Relaxed structures from a DFT study of gaseous GeH2Br; name: bromogermyl radical

They can include metastable forms and fragments. An ion may have rearranged or come apart. Learned potentials proposed many of the starting structures.

The neutral form of GeH2Br (1 Br, 1 Ge and 2 H atoms, doublet), relaxed in ωB97X-D3(BJ):
4
pbc="F F F"
Ge -0.273 0.028 -0.425
H 0.843 -0.907 -0.93
H 0.191 1.496 -0.371
Br -0.761 -0.616 1.726

The cation of GeH2Br (1 Br, 1 Ge and 2 H atoms, charge +1, singlet), relaxed in ωB97X-D3(BJ):
4
pbc="F F F"
Ge 0.076 0.061 -0.167
H 0.714 -0.972 -1.077
H 0.01 1.549 -0.457
Br -0.8 -0.639 1.7

The anion of GeH2Br (1 Br, 1 Ge and 2 H atoms, charge -1, singlet), relaxed in ωB97X-D3(BJ):
4
pbc="F F F"
Ge -0.522 -0.05 -0.606
H 0.818 -0.914 -0.77
H 0.3 1.323 -0.51
Br -0.597 -0.359 1.886
